Relaxed surfaces of AlNi2Ga2 (P-3m1)

Miller indices refer to the conventional cell with roughly a = 4.0 Å, c = 4.9 Å. A slab's termination, or an adsorbate's site, needn't be the most stable one. Unless it was free, the lattice is the bulk crystal's, which may come from another functional.

A (0001) slab (2 Al, 4 Ga and 4 Ni atoms), relaxed in RPBE:
10
Lattice="4.1043 0 0 -2.0522 3.5545 0 0 0 22.4364" pbc="T T F"
Ga 0 2.37 7.065
Ni 2.052 1.185 8.002
Al 0 0 8.641
Ni 0 2.37 9.526
Ga 2.052 1.185 10.459
Ga 0 2.37 11.978
Ni 2.052 1.185 12.911
Al 0 0 13.795
Ni 0 2.37 14.435
Ga 2.052 1.185 15.371

A (0001) slab with H added as an adsorbate (6 Al, 12 Ga, 1 H and 12 Ni atoms), relaxed in RPBE with the first 15 atoms held:
31
Lattice="0 7.1089 0 -6.1565 3.5545 0 0 0 22.4364" pbc="T T F"
Ga -4.104 2.37 5.815
Ga 0 2.37 5.815
Ga -2.052 5.924 5.815
Ni -2.052 1.185 6.752
Ni -4.104 4.739 6.752
Ni 0 4.739 6.752
Al 0 0 7.391
Al -2.052 3.554 7.391
Al -4.104 7.109 7.391
Ni -4.104 2.37 8.276
Ni 0 2.37 8.276
Ni -2.052 5.924 8.276
Ga -2.052 1.185 9.209
Ga -4.104 4.739 9.209
Ga 0 4.739 9.209
Ga -4.104 2.382 10.736
Ga -6.146 5.918 10.736
Ga -2.063 5.918 10.736
Ni -2.052 1.185 11.648
Ni 0 4.739 11.648
Ni -4.104 4.739 11.81
Al -6.143 3.562 12.59
Al -2.066 3.562 12.59
Al -4.104 7.093 12.59
Ni -0.03 2.387 13.145
Ni -2.022 5.941 13.145
Ni -4.104 9.444 13.145
Ga -2.052 1.185 14.126
Ga 0 4.739 14.126
Ga -4.104 4.739 14.284
H -4.104 4.739 15.846

A (0001) slab with H added as an adsorbate (6 Al, 12 Ga, 1 H and 12 Ni atoms), relaxed in RPBE with the first 15 atoms held:
31
Lattice="0 7.1089 0 -6.1565 3.5545 0 0 0 22.4364" pbc="T T F"
Ga -4.104 2.37 5.815
Ga 0 2.37 5.815
Ga -2.052 5.924 5.815
Ni -2.052 1.185 6.752
Ni -4.104 4.739 6.752
Ni 0 4.739 6.752
Al 0 0 7.391
Al -2.052 3.554 7.391
Al -4.104 7.109 7.391
Ni -4.104 2.37 8.276
Ni 0 2.37 8.276
Ni -2.052 5.924 8.276
Ga -2.052 1.185 9.209
Ga -4.104 4.739 9.209
Ga 0 4.739 9.209
Ga -4.103 2.372 10.713
Ga -6.152 5.921 10.723
Ga -2.054 5.922 10.713
Ni -2.045 1.204 11.659
Ni -4.105 4.74 11.654
Ni -0.013 4.723 11.659
Al -0.008 0.009 12.432
Al -4.116 7.112 12.432
Al -2.052 3.554 12.493
Ni -4.122 2.381 13.17
Ni -0.01 2.375 13.237
Ni -2.071 5.934 13.17
Ga -4.034 4.699 14.107
Ga -0.011 4.839 14.093
Ga -2.144 8.253 14.093
H -5.604 5.605 14.684

A (0001) slab with CO added as an adsorbate (6 Al, 1 C, 12 Ga, 12 Ni and 1 O atoms), relaxed in RPBE with the first 15 atoms held:
32
Lattice="0 7.1089 0 -6.1565 3.5545 0 0 0 22.4364" pbc="T T F"
Ga -4.104 2.37 5.815
Ga 0 2.37 5.815
Ga -2.052 5.924 5.815
Ni -2.052 1.185 6.752
Ni -4.104 4.739 6.752
Ni 0 4.739 6.752
Al 0 0 7.391
Al -2.052 3.554 7.391
Al -4.104 7.109 7.391
Ni -4.104 2.37 8.276
Ni 0 2.37 8.276
Ni -2.052 5.924 8.276
Ga -2.052 1.185 9.209
Ga -4.104 4.739 9.209
Ga 0 4.739 9.209
Ga -4.104 2.37 10.721
Ga 0 2.37 10.697
Ga -2.053 5.924 10.697
Ni -2.076 1.199 11.67
Ni -4.105 4.712 11.67
Ni -6.133 8.308 11.67
Al -6.138 3.544 12.392
Al -2.071 3.543 12.393
Al -4.104 7.131 12.393
Ni 0 2.37 13.139
Ni -2.052 5.924 13.139
Ni -4.104 2.37 13.324
Ga -1.832 1.058 14.118
Ga -0.22 4.612 14.118
Ga -4.104 4.994 14.118
C -4.105 2.37 15.109
O -4.107 2.371 16.281

A (01-11) slab (3 Al, 6 Ga and 6 Ni atoms), relaxed in RPBE:
15
Lattice="4.1043 0 0 -2.0522 6.0778 0 0 0 21.5285" pbc="T T F"
Ga 2.052 3.494 7.219
Ni 0 4.888 7.484
Al 0 0.137 7.714
Ni 2.052 1.292 8.415
Ga 0 2.799 8.781
Ga 0 5.371 9.897
Ni 0 0.814 10.197
Al 2.052 2.079 10.764
Ni 0 3.344 11.331
Ga 2.052 4.864 11.631
Ga 0 1.359 12.748
Ni 2.052 2.865 13.114
Al 0 4.021 13.815
Ni 2.052 5.348 14.044
Ga 2.052 0.664 14.31

A (01-11) slab with H added as an adsorbate (6 Al, 12 Ga, 1 H and 12 Ni atoms), relaxed in RPBE with the first 16 atoms held:
31
Lattice="2.0522 6.0778 0 -8.2087 0 0 0 0 21.5285" pbc="T T F"
Ga -6.157 3.494 5.969
Ga -2.052 3.494 5.969
Ni -4.104 4.888 6.234
Ni 0 4.888 6.234
Al -4.104 0.137 6.464
Al 0 0.137 6.464
Ni -6.157 1.292 7.165
Ni -2.052 1.292 7.165
Ga -4.104 2.799 7.531
Ga 0 2.799 7.531
Ga -4.104 5.371 8.647
Ga 0 5.371 8.647
Ni -4.104 0.814 8.947
Ni 0 0.814 8.947
Al -6.157 2.079 9.514
Al -2.052 2.079 9.514
Ni -4.112 3.338 10.089
Ni 0.008 3.34 10.094
Ga -6.156 4.858 10.359
Ga -2.054 4.866 10.371
Ga -0.001 1.34 11.492
Ga -4.102 1.363 11.496
Ni -6.154 2.864 11.911
Ni -2.04 2.855 11.872
Al -4.058 4.056 12.486
Al -0.038 4.07 12.488
Ni -6.156 5.306 12.81
Ni -2.045 5.369 12.796
Ga -6.158 0.626 13.029
Ga -2.052 0.674 13.055
H -6.356 3.732 13.337

A (01-11) slab with H added as an adsorbate (6 Al, 12 Ga, 1 H and 12 Ni atoms), relaxed in RPBE with the first 16 atoms held:
31
Lattice="2.0522 6.0778 0 -8.2087 0 0 0 0 21.5285" pbc="T T F"
Ga -6.157 3.494 5.969
Ga -2.052 3.494 5.969
Ni -4.104 4.888 6.234
Ni 0 4.888 6.234
Al -4.104 0.137 6.464
Al 0 0.137 6.464
Ni -6.157 1.292 7.165
Ni -2.052 1.292 7.165
Ga -4.104 2.799 7.531
Ga 0 2.799 7.531
Ga -4.104 5.371 8.647
Ga 0 5.371 8.647
Ni -4.104 0.814 8.947
Ni 0 0.814 8.947
Al -6.157 2.079 9.514
Al -2.052 2.079 9.514
Ni -4.11 3.334 10.073
Ni 0.001 3.355 10.068
Ga -6.159 4.879 10.423
Ga -2.049 4.855 10.375
Ga -4.1 1.358 11.492
Ga 0.003 1.36 11.454
Ni -6.157 2.876 11.871
Ni -2.036 2.865 11.865
Al -4.101 4.029 12.524
Al 0.016 4.036 12.556
Ni -2.061 5.36 12.782
Ni -6.135 5.395 12.93
Ga -6.162 0.692 13.088
Ga -2.048 0.671 13.054
H -7.653 0.141 14.165

A (01-11) slab with CO added as an adsorbate (6 Al, 1 C, 12 Ga, 12 Ni and 1 O atoms), relaxed in RPBE with the first 16 atoms held:
32
Lattice="2.0522 6.0778 0 -8.2087 0 0 0 0 21.5285" pbc="T T F"
Ga -6.157 3.494 5.969
Ga -2.052 3.494 5.969
Ni -4.104 4.888 6.234
Ni 0 4.888 6.234
Al -4.104 0.137 6.464
Al 0 0.137 6.464
Ni -6.157 1.292 7.165
Ni -2.052 1.292 7.165
Ga -4.104 2.799 7.531
Ga 0 2.799 7.531
Ga -4.104 5.371 8.647
Ga 0 5.371 8.647
Ni -4.104 0.814 8.947
Ni 0 0.814 8.947
Al -6.157 2.079 9.514
Al -2.052 2.079 9.514
Ni -4.105 3.348 10.061
Ni 0 3.341 10.076
Ga -2.053 4.854 10.352
Ga -6.158 4.901 10.464
Ga -4.098 1.362 11.45
Ga -0.001 1.35 11.521
Ni -6.155 2.875 11.832
Ni -2.045 2.875 11.871
Al 0.006 4.049 12.516
Al -4.104 4.051 12.504
Ni -2.049 5.359 12.749
Ga -6.107 0.707 13.03
Ga -2.096 0.706 13.044
Ni -6.154 5.364 13.075
C -6.15 5.176 14.851
O -6.147 5.03 16.002

A (01-11) slab with CO added as an adsorbate (6 Al, 1 C, 12 Ga, 12 Ni and 1 O atoms), relaxed in RPBE with the first 16 atoms held:
32
Lattice="2.0522 6.0778 0 -8.2087 0 0 0 0 21.5285" pbc="T T F"
Ga -6.157 3.494 5.969
Ga -2.052 3.494 5.969
Ni -4.104 4.888 6.234
Ni 0 4.888 6.234
Al -4.104 0.137 6.464
Al 0 0.137 6.464
Ni -6.157 1.292 7.165
Ni -2.052 1.292 7.165
Ga -4.104 2.799 7.531
Ga 0 2.799 7.531
Ga -4.104 5.371 8.647
Ga 0 5.371 8.647
Ni -4.104 0.814 8.947
Ni 0 0.814 8.947
Al -6.157 2.079 9.514
Al -2.052 2.079 9.514
Ni -4.127 3.336 10.099
Ni 0.021 3.338 10.094
Ga -6.155 4.848 10.365
Ga -2.054 4.857 10.36
Ga -0.017 1.336 11.491
Ga -4.087 1.358 11.489
Ni -2.036 2.838 11.865
Ni -6.166 2.876 12.034
Al -0.089 4.116 12.433
Al -4.004 4.063 12.455
Ni -2.05 5.397 12.793
Ni -6.157 5.265 12.859
Ga -6.166 0.594 13.009
Ga -2.048 0.688 13.093
C -6.173 3.581 13.806
O -6.185 3.301 14.966

A (11-20) slab (5 Al, 10 Ga and 10 Ni atoms), relaxed in RPBE:
25
Lattice="4.9301 0 0 0 7.1089 0 0 0 22.1887" pbc="T T F"
Ga 3.167 1.156 6.922
Ga 1.763 5.953 6.922
Ni 0.677 1.18 7.045
Al 0 3.554 6.978
Ni 4.253 5.929 7.045
Al 0 0 9.049
Ga 1.772 2.362 8.993
Ga 3.158 4.747 8.993
Ni 4.233 2.386 9.091
Ni 0.697 4.723 9.091
Ni 0.702 1.184 11.094
Ga 3.158 1.184 11.094
Al 0 3.554 11.094
Ga 1.772 5.925 11.094
Ni 4.229 5.925 11.094
Al 0 0 13.14
Ni 4.233 2.386 13.098
Ni 0.697 4.723 13.098
Ga 1.772 2.362 13.196
Ga 3.158 4.747 13.196
Ni 0.677 1.18 15.144
Ni 4.253 5.929 15.144
Al 0 3.554 15.211
Ga 3.167 1.156 15.267
Ga 1.763 5.953 15.267

A (11-20) slab with H added as an adsorbate (10 Al, 20 Ga, 1 H and 20 Ni atoms), relaxed in RPBE with the first 30 atoms held:
51
Lattice="4.9301 7.1089 0 -4.9301 7.1089 0 0 0 22.1887" pbc="T T F"
Al 0 3.554 5.728
Ga -3.167 5.953 5.672
Ga 1.763 5.953 5.672
Ga -1.763 8.265 5.672
Ga 3.167 8.265 5.672
Al 0 10.663 5.728
Ni 0.677 1.18 5.795
Ni -0.677 5.929 5.795
Ni 0.677 8.289 5.795
Ni -0.677 13.038 5.795
Ga -1.772 4.747 7.743
Ga 3.158 4.747 7.743
Ga -3.158 9.471 7.743
Ga 1.772 9.471 7.743
Al 0 0 7.799
Ni -0.697 2.386 7.841
Ni 0.697 4.723 7.841
Al 0 7.109 7.799
Ni -0.697 9.495 7.841
Ni 0.697 11.832 7.841
Ni 0.702 1.184 9.844
Al 0 3.554 9.844
Ga -3.158 5.925 9.844
Ni -0.702 5.925 9.844
Ga 1.772 5.925 9.844
Ga -1.772 8.293 9.844
Ni 0.702 8.293 9.844
Ga 3.158 8.293 9.844
Al 0 10.663 9.844
Ni -0.702 13.034 9.844
Ni -0.695 2.381 11.852
Ga -1.768 4.734 11.936
Ni 0.707 4.724 11.858
Ga 3.163 4.741 11.917
Al -0.027 7.113 11.888
Al 4.891 7.094 11.913
Ni -0.698 9.508 11.865
Ni 0.7 11.828 11.872
Ga -3.16 9.456 11.962
Ga 1.78 9.458 11.96
Ni 0.668 1.161 13.909
Ni -0.677 5.918 13.896
Ni 0.679 8.288 13.907
Al -0.014 3.544 13.964
Ga -3.151 5.975 13.987
Ga 1.747 5.987 13.983
Al 0.005 10.633 13.967
Ni -0.69 12.968 13.987
Ga -1.752 8.255 14.05
Ga 3.171 8.261 14.075
H -0.923 11.764 15.028

A (11-20) slab with H added as an adsorbate (10 Al, 20 Ga, 1 H and 20 Ni atoms), relaxed in RPBE with the first 30 atoms held:
51
Lattice="4.9301 7.1089 0 -4.9301 7.1089 0 0 0 22.1887" pbc="T T F"
Al 0 3.554 5.728
Ga -3.167 5.953 5.672
Ga 1.763 5.953 5.672
Ga -1.763 8.265 5.672
Ga 3.167 8.265 5.672
Al 0 10.663 5.728
Ni 0.677 1.18 5.795
Ni -0.677 5.929 5.795
Ni 0.677 8.289 5.795
Ni -0.677 13.038 5.795
Ga -1.772 4.747 7.743
Ga 3.158 4.747 7.743
Ga -3.158 9.471 7.743
Ga 1.772 9.471 7.743
Al 0 0 7.799
Ni -0.697 2.386 7.841
Ni 0.697 4.723 7.841
Al 0 7.109 7.799
Ni -0.697 9.495 7.841
Ni 0.697 11.832 7.841
Ni 0.702 1.184 9.844
Al 0 3.554 9.844
Ga -3.158 5.925 9.844
Ni -0.702 5.925 9.844
Ga 1.772 5.925 9.844
Ga -1.772 8.293 9.844
Ni 0.702 8.293 9.844
Ga 3.158 8.293 9.844
Al 0 10.663 9.844
Ni -0.702 13.034 9.844
Ni -0.696 2.374 11.876
Ga -1.75 4.724 11.904
Ni 0.705 4.728 11.863
Al -4.928 7.109 11.885
Al 0 7.109 11.895
Ni -0.705 9.49 11.861
Ga 1.751 9.491 11.907
Ni 0.697 11.843 11.877
Ga 3.161 4.753 11.976
Ga -3.16 9.468 11.977
Ni -0.664 5.927 13.904
Ni 0.665 8.29 13.904
Ni 0.62 1.153 13.954
Al 0.024 3.562 13.985
Ga -3.111 5.865 13.991
Ga 3.113 8.346 13.989
Al -0.027 10.655 13.984
Ni -0.619 13.066 13.956
Ga 1.779 5.969 14.057
Ga -1.778 8.248 14.059
H -4.906 7.097 14.99

A (11-20) slab with H added as an adsorbate (10 Al, 20 Ga, 1 H and 20 Ni atoms), relaxed in RPBE with the first 30 atoms held:
51
Lattice="4.9301 7.1089 0 -4.9301 7.1089 0 0 0 22.1887" pbc="T T F"
Al 0 3.554 5.728
Ga -3.167 5.953 5.672
Ga 1.763 5.953 5.672
Ga -1.763 8.265 5.672
Ga 3.167 8.265 5.672
Al 0 10.663 5.728
Ni 0.677 1.18 5.795
Ni -0.677 5.929 5.795
Ni 0.677 8.289 5.795
Ni -0.677 13.038 5.795
Ga -1.772 4.747 7.743
Ga 3.158 4.747 7.743
Ga -3.158 9.471 7.743
Ga 1.772 9.471 7.743
Al 0 0 7.799
Ni -0.697 2.386 7.841
Ni 0.697 4.723 7.841
Al 0 7.109 7.799
Ni -0.697 9.495 7.841
Ni 0.697 11.832 7.841
Ni 0.702 1.184 9.844
Al 0 3.554 9.844
Ga -3.158 5.925 9.844
Ni -0.702 5.925 9.844
Ga 1.772 5.925 9.844
Ga -1.772 8.293 9.844
Ni 0.702 8.293 9.844
Ga 3.158 8.293 9.844
Al 0 10.663 9.844
Ni -0.702 13.034 9.844
Ni -0.692 2.39 11.923
Ni 0.692 4.719 11.923
Ga 3.165 4.732 11.931
Al 0.004 7.126 11.868
Ni -0.698 9.502 11.851
Ga 1.766 9.486 11.931
Ni 0.698 11.825 11.851
Al -0.004 14.201 11.868
Ga -1.776 4.752 11.961
Ga -3.154 9.466 11.961
Ni 0.699 1.114 13.853
Ni -0.699 5.995 13.853
Ga 1.762 5.987 13.948
Ga 3.168 8.231 13.948
Ni 0.683 8.296 13.886
Ni -0.683 13.031 13.886
Al 0 3.554 14.01
Ga -3.174 5.942 14.034
Ga -1.756 8.276 14.034
Al 0 10.663 13.977
H 0 3.554 15.632

A (11-20) slab with CO added as an adsorbate (10 Al, 1 C, 20 Ga, 20 Ni and 1 O atoms), relaxed in RPBE with the first 30 atoms held:
52
Lattice="4.9301 7.1089 0 -4.9301 7.1089 0 0 0 22.1887" pbc="T T F"
Al 0 3.554 5.728
Ga -3.167 5.953 5.672
Ga 1.763 5.953 5.672
Ga -1.763 8.265 5.672
Ga 3.167 8.265 5.672
Al 0 10.663 5.728
Ni 0.677 1.18 5.795
Ni -0.677 5.929 5.795
Ni 0.677 8.289 5.795
Ni -0.677 13.038 5.795
Ga -1.772 4.747 7.743
Ga 3.158 4.747 7.743
Ga -3.158 9.471 7.743
Ga 1.772 9.471 7.743
Al 0 0 7.799
Ni -0.697 2.386 7.841
Ni 0.697 4.723 7.841
Al 0 7.109 7.799
Ni -0.697 9.495 7.841
Ni 0.697 11.832 7.841
Ni 0.702 1.184 9.844
Al 0 3.554 9.844
Ga -3.158 5.925 9.844
Ni -0.702 5.925 9.844
Ga 1.772 5.925 9.844
Ga -1.772 8.293 9.844
Ni 0.702 8.293 9.844
Ga 3.158 8.293 9.844
Al 0 10.663 9.844
Ni -0.702 13.034 9.844
Ni -0.697 9.485 11.838
Ni -0.697 2.384 11.851
Ga -1.763 4.722 11.926
Ni 0.706 4.723 11.85
Ga 3.164 4.73 11.945
Al -0.029 7.109 11.883
Al 4.884 7.103 11.933
Ga 1.771 9.462 11.916
Ni 0.678 11.859 11.912
Ga -3.153 9.456 11.963
Ni 0.688 1.199 13.908
Ni -0.666 5.931 13.899
Ga -3.11 5.994 13.931
Ga 1.757 5.986 13.94
Ni 0.702 8.263 13.902
Al 0.046 10.58 13.935
Al 0.011 3.568 13.968
Ga 3.169 8.334 14.025
Ga -1.737 8.29 14.1
Ni -0.63 12.938 14.124
C -0.764 12.71 15.882
O -0.857 12.607 17.035

A (11-20) slab with CO added as an adsorbate (10 Al, 1 C, 20 Ga, 20 Ni and 1 O atoms), relaxed in RPBE with the first 30 atoms held:
52
Lattice="4.9301 7.1089 0 -4.9301 7.1089 0 0 0 22.1887" pbc="T T F"
Al 0 3.554 5.728
Ga -3.167 5.953 5.672
Ga 1.763 5.953 5.672
Ga -1.763 8.265 5.672
Ga 3.167 8.265 5.672
Al 0 10.663 5.728
Ni 0.677 1.18 5.795
Ni -0.677 5.929 5.795
Ni 0.677 8.289 5.795
Ni -0.677 13.038 5.795
Ga -1.772 4.747 7.743
Ga 3.158 4.747 7.743
Ga -3.158 9.471 7.743
Ga 1.772 9.471 7.743
Al 0 0 7.799
Ni -0.697 2.386 7.841
Ni 0.697 4.723 7.841
Al 0 7.109 7.799
Ni -0.697 9.495 7.841
Ni 0.697 11.832 7.841
Ni 0.702 1.184 9.844
Al 0 3.554 9.844
Ga -3.158 5.925 9.844
Ni -0.702 5.925 9.844
Ga 1.772 5.925 9.844
Ga -1.772 8.293 9.844
Ni 0.702 8.293 9.844
Ga 3.158 8.293 9.844
Al 0 10.663 9.844
Ni -0.702 13.034 9.844
Al 0 0 11.907
Ni -0.692 2.364 11.882
Ga -1.73 4.71 11.87
Ni 0.717 4.726 11.869
Al 0 7.109 11.891
Ni -0.717 9.492 11.869
Ga 1.73 9.508 11.87
Ni 0.692 11.853 11.882
Ga 3.163 4.756 11.972
Ga -3.163 9.462 11.972
Ga -3.052 5.755 13.946
Ni -0.638 5.927 13.902
Ni 0.638 8.291 13.902
Ga 3.052 8.463 13.946
Ni 0.574 1.151 14.037
Al 0.046 3.577 13.996
Al -0.046 10.641 13.996
Ni -0.574 13.067 14.037
Ga 1.803 5.998 14.087
Ga -1.803 8.22 14.087
C 0 0 15.488
O 0 0 16.668
